Relaxed structures from a DFT study of interstitial H in amorphous In-Zn oxide (In:Zn = 2:1)

They can include metastable forms and reference structures, such as a clean host or a free molecule. Learned potentials proposed many of the starting structures, and made any amorphous part.

A periodic cell (HIn48O96Zn24, charge -1), relaxed in r2SCAN:
169
Lattice="13.0828 0 0 0 13.0828 0 0 0 13.0828" pbc="T T T"
Zn 12.209 1.342 0.037
In 8.351 7.742 0.084
Zn 9.709 3.719 0.216
O 5.034 11.419 0.237
O 6.088 8.017 0.44
O 10.461 1.895 0.544
O 0.206 2.974 0.518
O 0.096 7.858 0.569
O 5.42 1.209 0.675
O 3.239 8.866 0.765
O 2.981 3.245 0.864
O 11.004 5.027 0.95
O 0.569 10.997 0.868
O 7.993 12.939 0.852
O 8.205 9.708 1.004
O 2.343 0.164 1.072
O 8.12 2.967 1.249
O 10.362 7.89 1.224
In 6.168 10.033 1.202
O 10.816 10.875 1.207
O 5.36 5.349 1.269
Zn 4.228 12.867 1.443
Zn 1.699 1.906 1.568
O 8.025 6.294 1.657
In 12.149 12.33 1.792
O 1.156 5.376 1.851
In 3.326 5.148 1.993
In 6.946 1.163 2.128
In 12.628 4.072 2.227
In 7.04 4.412 2.199
Zn 1.801 11.744 2.265
Zn 10.017 1.705 2.448
Zn 0.301 7.174 2.393
In 5.824 7.196 2.401
In 10.03 6.237 2.528
In 9.846 9.556 2.534
O 3.471 10.92 2.632
In 2.942 8.874 2.919
O 3.821 6.989 3.039
O 6.014 9.229 3.132
O 5.178 0.054 3.225
O 11.146 3.091 3.183
O 11.055 0.199 3.365
O 0.9 2.282 3.357
O 12.057 6.024 3.434
O 0.95 8.639 3.441
O 6.24 2.787 3.539
O 8.549 10.883 3.627
O 0.391 12.042 3.569
O 8.53 1.099 3.66
O 3.576 3.949 3.681
O 9.049 4.854 3.896
O 6.322 5.72 3.854
O 9.146 7.889 3.996
O 11.194 9.96 4.111
Zn 0.021 10.162 4.264
In 4.562 11.338 4.32
In 12.828 0.84 4.426
Zn 4.698 1.491 4.425
Zn 2.147 3.095 4.633
In 9.584 12.382 4.56
In 7.381 9.642 4.78
In 7.979 6.362 4.888
In 10.41 3.679 4.996
In 4.959 4.604 4.995
O 3.607 9.347 4.966
In 7.523 2.2 5.159
In 12.939 6.082 5.331
Zn 10.441 8.766 5.386
O 11.516 1.976 5.709
O 6.059 10.978 5.688
O 3.177 12.035 5.683
O 3.473 2.132 5.836
O 1.137 4.285 5.783
O 6.648 7.873 5.797
O 5.979 1.13 5.973
In 4.535 7.86 6.063
O 0.506 10.325 6.225
O 6.408 3.858 6.29
O 11.591 4.742 6.342
O 4.066 5.89 6.349
O 0.64 0.742 6.413
O 9.054 2.821 6.438
O 1.282 7.043 6.431
O 11.585 7.587 6.358
O 8.871 9.52 6.439
O 10.918 12.22 6.353
O 8.436 12.892 6.352
In 2.582 10.269 6.697
O 8.639 6.04 6.801
In 2.659 0.447 6.98
In 12.907 3.004 6.957
Zn 12.761 11.985 6.962
Zn 0.106 8.51 7.081
In 6.369 12.482 7.085
In 10.191 1.056 7.214
In 2.264 5.433 7.409
In 5.229 2.434 7.575
In 7.984 7.977 7.598
O 3.697 8.801 7.694
In 9.305 11.267 7.652
In 7.985 4.243 7.809
In 10.782 6.141 7.771
O 4.644 0.375 8.113
O 2.482 11.561 8.398
O 11.636 2.047 8.518
O 3.934 3.821 8.505
O 1.025 3.864 8.471
O 7.316 11.458 8.65
O 7.027 2.573 8.695
O 9.905 4.469 8.825
O 6.413 8.357 8.834
O 0.772 8.998 8.786
O 12.502 6.225 8.932
O 9.458 7.294 8.95
O 12.678 12.182 8.938
O 9.724 12.999 8.941
O 2.02 1.06 9.046
O 10.249 10.144 9.104
O 2.609 6.336 9.348
Zn 2.445 2.864 9.371
In 13.074 1.034 9.71
O 7.336 5.205 9.717
In 3.78 8.22 9.669
In 1.058 10.753 9.786
In 3.576 12.757 9.847
Zn 10.51 3.002 9.942
Zn 13.013 4.668 9.888
Zn 6.818 6.998 10.232
In 0.644 7.431 10.159
In 6.729 10.037 10.18
Zn 8.262 12.893 10.227
In 4.072 4.977 10.321
Zn 9.193 5.462 10.42
In 11.047 11.617 10.369
In 10.038 8.519 10.491
O 4.68 9.948 10.555
In 7.159 3.159 10.713
O 12.287 3.095 10.799
O 4.962 6.804 10.845
O 4.581 0.732 11.244
O 2.689 3.543 11.165
O 7.835 8.425 11.173
O 2.21 8.606 11.164
O 12.024 8.122 11.25
O 2.431 11.63 11.261
O 7.499 1.221 11.362
O 9.219 3.562 11.36
O 12.805 10.969 11.363
O 7.37 11.529 11.488
O 5.419 3.865 11.55
O 0.27 5.65 11.616
O 0.205 0.71 11.703
O 9.965 12.81 11.688
H 12.438 3.199 11.754
O 9.714 6.62 11.842
O 10.255 10.014 11.889
In 3.541 10.192 12.302
Zn 6.153 13.002 12.273
In 4.225 2.401 12.467
Zn 1.076 12.304 12.539
Zn 8.936 1.153 12.678
In 11.679 6.582 12.709
In 1.567 4.433 12.755
Zn 4.884 6.599 12.8
In 12.179 9.687 12.917
O 3.004 6.028 12.98
Zn 1.953 7.686 12.972
In 9.035 11.342 12.962

A periodic cell (HIn48O96Zn24, charge -1), relaxed in HSE06:
169
Lattice="13.0828 0 0 0 13.0828 0 0 0 13.0828" pbc="T T T"
Zn 12.238 1.326 0.1
In 8.35 7.746 0.103
Zn 9.68 3.731 0.217
O 5.036 11.396 0.256
O 10.438 1.932 0.52
O 0.213 3.004 0.507
O 6.095 8.004 0.453
O 0.059 7.86 0.579
O 5.435 1.21 0.664
O 3.239 8.883 0.758
O 0.595 10.967 0.821
O 8.015 12.947 0.848
O 2.986 3.248 0.855
O 10.988 5.051 0.959
O 8.202 9.721 1.004
O 2.371 0.163 1.072
O 8.066 3.001 1.224
O 10.32 7.884 1.25
In 6.168 10.009 1.194
O 10.834 10.88 1.212
O 5.346 5.35 1.277
Zn 4.249 12.872 1.447
Zn 1.693 1.898 1.565
O 8.009 6.29 1.671
In 12.17 12.364 1.761
O 1.151 5.369 1.881
In 3.317 5.153 2.004
In 6.973 1.191 2.098
In 12.608 4.09 2.196
In 7.004 4.417 2.19
Zn 1.799 11.727 2.221
Zn 10.087 1.666 2.435
Zn 0.294 7.183 2.405
In 5.842 7.186 2.406
In 10.013 6.242 2.541
In 9.873 9.569 2.531
O 3.461 10.901 2.671
In 2.976 8.867 2.937
O 3.844 6.994 3.016
O 6.044 9.212 3.12
O 5.186 0.046 3.227
O 11.167 3.096 3.183
O 11.056 0.174 3.414
O 0.922 2.252 3.369
O 12.045 6.038 3.444
O 1 8.629 3.434
O 6.248 2.774 3.525
O 0.396 12.024 3.548
O 8.536 1.125 3.644
O 3.588 3.989 3.706
O 8.602 10.864 3.663
O 9.085 4.878 3.929
O 6.334 5.715 3.865
O 9.097 7.896 4.016
O 11.248 9.835 4.079
Zn 0.05 10.152 4.244
In 4.569 11.342 4.323
In 12.844 0.821 4.409
Zn 4.724 1.498 4.417
Zn 2.151 3.104 4.629
In 9.552 12.42 4.567
In 7.401 9.625 4.77
In 7.98 6.356 4.904
In 10.423 3.664 4.99
In 4.951 4.652 5.021
O 3.64 9.336 5.003
In 7.52 2.211 5.143
In 12.907 6.075 5.335
Zn 10.428 8.744 5.385
O 11.541 1.978 5.714
O 6.091 10.989 5.653
O 3.232 12.023 5.724
O 3.473 2.112 5.818
O 1.125 4.288 5.782
O 6.657 7.879 5.816
O 5.999 1.136 5.984
In 4.574 7.893 6.136
O 0.533 10.315 6.226
O 6.398 3.86 6.281
O 11.579 4.738 6.346
O 8.433 12.894 6.35
O 0.65 0.699 6.384
O 9.053 2.812 6.412
O 4.055 5.928 6.363
O 1.246 7.029 6.421
O 11.569 7.571 6.38
O 10.901 12.211 6.359
O 8.876 9.525 6.452
In 2.598 10.275 6.707
O 8.623 6.046 6.816
Zn 12.759 11.979 6.945
In 2.661 0.455 6.959
In 12.899 3.025 6.954
Zn 0.105 8.51 7.078
In 6.362 12.474 7.069
In 10.206 1.052 7.202
In 2.242 5.461 7.397
In 5.249 2.423 7.573
In 8.02 7.984 7.606
O 3.686 8.812 7.74
In 9.291 11.281 7.653
In 7.988 4.249 7.803
In 10.793 6.136 7.792
O 4.638 0.382 8.11
O 1.032 3.879 8.448
O 2.475 11.569 8.404
O 11.648 2.047 8.502
O 3.962 3.785 8.506
O 7.292 11.467 8.641
O 7.035 2.598 8.687
O 9.898 4.474 8.814
O 6.457 8.374 8.826
O 0.74 9.002 8.799
O 12.507 6.22 8.95
O 12.662 12.178 8.929
O 9.716 13.012 8.917
O 2 1.077 9.018
O 9.48 7.299 8.961
O 10.179 10.16 9.136
O 2.627 6.311 9.329
Zn 2.441 2.878 9.361
In 13.06 1.024 9.69
O 7.331 5.215 9.707
In 3.733 8.19 9.705
In 1.048 10.763 9.766
In 3.535 12.799 9.836
Zn 10.525 3.028 9.941
Zn 13.065 4.677 9.907
Zn 6.797 7.009 10.227
In 0.595 7.455 10.176
In 6.718 10.033 10.182
Zn 8.258 12.881 10.219
In 4.094 4.953 10.289
Zn 9.177 5.473 10.418
In 11.041 11.605 10.365
In 10.01 8.526 10.515
O 4.691 9.858 10.606
In 7.168 3.16 10.702
O 12.298 3.107 10.78
O 4.946 6.774 10.844
O 2.691 3.569 11.156
O 7.827 8.423 11.19
O 2.175 8.57 11.165
O 2.432 11.615 11.239
O 4.543 0.727 11.254
O 7.5 1.225 11.343
O 9.206 3.58 11.344
O 11.99 8.12 11.264
O 12.792 10.948 11.329
O 5.42 3.835 11.522
O 7.353 11.52 11.482
O 0.272 5.668 11.637
O 0.173 0.706 11.665
H 12.447 3.166 11.735
O 9.933 12.78 11.653
O 9.701 6.623 11.859
O 10.257 10.01 11.909
In 3.537 10.204 12.308
Zn 6.153 13.01 12.258
In 4.231 2.404 12.469
Zn 1.053 12.307 12.513
Zn 8.95 1.141 12.656
In 11.663 6.59 12.718
In 1.578 4.444 12.756
Zn 4.854 6.616 12.81
In 12.184 9.706 12.917
O 2.984 6.041 13.027
Zn 1.932 7.704 12.994
In 9.035 11.339 12.961
